Relaxed structures: P63/mmc Nb2GaC(0001) on I4/mmm WSi2(001)

6 cells of Nb2GaC(0001) on 5 of WSi2(001), with [11-20] along [100]; the film is strained by +2.5% and −1.4% in the plane and −0.4% along its normal. The learned potential PET-MAD placed the film on the substrate, for up to three pairs of terminations. DFT then relaxed up to 6 Å on each side of the interface, with the rest of the substrate held and the rest of the film rigid, and the same atoms of each slab alone.

The interface (12 C, 12 Ga, 24 Nb, 30 Si and 15 W atoms), relaxed in r2SCAN+rVV10:
93
Lattice="3.2036 0 0 0 16.018 0 0 0 38.4" pbc="T T F"
Si 1.607 1.6 7.429
Si 1.607 4.804 7.429
Si 1.607 8.007 7.429
Si 1.607 11.211 7.429
Si 1.607 14.414 7.429
W 0.003 -0.001 8.706
W 0.003 3.203 8.706
W 0.003 6.407 8.706
W 0.003 9.61 8.706
W 0.003 12.814 8.706
Si 1.605 1.6 9.956
Si 1.605 4.804 9.956
Si 1.605 8.007 9.956
Si 1.605 11.211 9.956
Si 1.605 14.415 9.956
Si 0.001 -0.001 11.261
Si 0.001 3.203 11.261
Si 0.001 6.406 11.261
Si 0.001 9.61 11.261
Si 0.001 12.813 11.261
W 1.602 1.602 12.551
W 1.602 4.805 12.551
W 1.602 8.009 12.551
W 1.602 11.213 12.551
W 1.602 14.416 12.551
Si 0 3.199 13.814
Si 0 6.41 13.838
Si 0 9.61 13.816
Si 0 12.826 13.9
Si 0 16.006 13.905
Si 1.602 4.87 15.117
Si 1.602 7.95 15.125
Si 1.602 1.58 15.181
Si 1.602 11.218 15.161
Si 1.602 14.422 15.299
W 0 3.28 16.316
W 0 9.534 16.321
W 0 6.406 16.496
W 0 0.07 16.639
W 0 12.751 16.574
Si 1.602 2.047 17.691
Si 1.602 4.685 17.651
Si 1.602 8.144 17.681
Si 1.602 10.815 17.663
Si 1.602 14.369 17.809
Nb 0.001 3.633 19.608
Nb 1.602 6.376 19.622
Nb 0.001 9.169 19.637
Nb 1.602 0.88 19.817
Nb 1.602 11.871 19.83
Nb 0.001 14.398 19.849
C 0.001 7.309 20.803
C 0.001 1.897 20.916
C 1.602 4.552 20.881
C 1.602 9.983 20.942
C 0.001 12.621 21.056
C 1.602 15.231 21.13
Nb 1.602 2.813 22.138
Nb 0.001 5.468 22.06
Nb 1.602 8.125 22.068
Nb 0.001 0.173 22.24
Nb 0.001 10.798 22.17
Nb 1.602 13.48 22.266
Ga 1.602 1.003 24.326
Ga 0 3.672 24.326
Ga 1.602 6.342 24.326
Ga 0 9.012 24.326
Ga 1.602 11.681 24.326
Ga 0 14.351 24.326
Nb 0.001 0.138 26.48
Nb 1.603 2.808 26.48
Nb 0.001 5.478 26.48
Nb 1.603 8.147 26.48
Nb 0.001 10.817 26.48
Nb 1.603 13.487 26.48
C 0.001 1.926 27.696
C 1.602 4.595 27.696
C 0.001 7.265 27.696
C 1.602 9.935 27.696
C 0.001 12.604 27.696
C 1.602 15.274 27.696
Nb 1.605 1.044 28.914
Nb 0.003 3.714 28.914
Nb 1.605 6.383 28.914
Nb 0.003 9.053 28.914
Nb 1.605 11.723 28.914
Nb 0.003 14.392 28.914
Ga 0.004 0.17 31.008
Ga 1.605 2.84 31.008
Ga 0.004 5.51 31.008
Ga 1.605 8.179 31.008
Ga 0.004 10.849 31.008
Ga 1.605 13.518 31.008

The strained slab of P63/mmc Nb2GaC(0001) alone (12 C, 12 Ga and 24 Nb atoms), relaxed in r2SCAN+rVV10:
48
Lattice="3.2036 0 0 0 16.018 0 0 0 25.6" pbc="T T F"
Nb 1.599 1.036 7.18
Nb 3.201 3.706 7.18
Nb 1.599 6.376 7.18
Nb 3.201 9.045 7.18
Nb 1.599 11.715 7.18
Nb 3.201 14.385 7.18
C 3.2 1.916 8.314
C 1.599 4.586 8.313
C 3.201 7.256 8.314
C 1.599 9.925 8.313
C 3.201 12.595 8.314
C 1.599 15.265 8.314
Nb 3.2 0.131 9.547
Nb 1.599 2.8 9.547
Nb 3.2 5.47 9.547
Nb 1.599 8.14 9.547
Nb 3.2 10.809 9.547
Nb 1.599 13.479 9.547
Ga 1.598 0.994 11.717
Ga 3.2 3.663 11.717
Ga 1.598 6.333 11.717
Ga 3.2 9.003 11.717
Ga 1.598 11.672 11.717
Ga 3.2 14.342 11.717
Nb 3.201 0.129 13.871
Nb 1.599 2.799 13.871
Nb 3.201 5.469 13.871
Nb 1.599 8.138 13.871
Nb 3.201 10.808 13.871
Nb 1.599 13.478 13.871
C 3.2 1.917 15.088
C 1.598 4.587 15.088
C 3.2 7.256 15.088
C 1.598 9.926 15.088
C 3.2 12.596 15.088
C 1.598 15.265 15.088
Nb 1.601 1.035 16.306
Nb 3.203 3.705 16.306
Nb 1.601 6.374 16.306
Nb 3.203 9.044 16.306
Nb 1.601 11.714 16.306
Nb 3.203 14.383 16.306
Ga 3.203 0.161 18.399
Ga 1.601 2.831 18.399
Ga 3.203 5.501 18.399
Ga 1.601 8.17 18.399
Ga 3.203 10.84 18.399
Ga 1.601 13.51 18.399
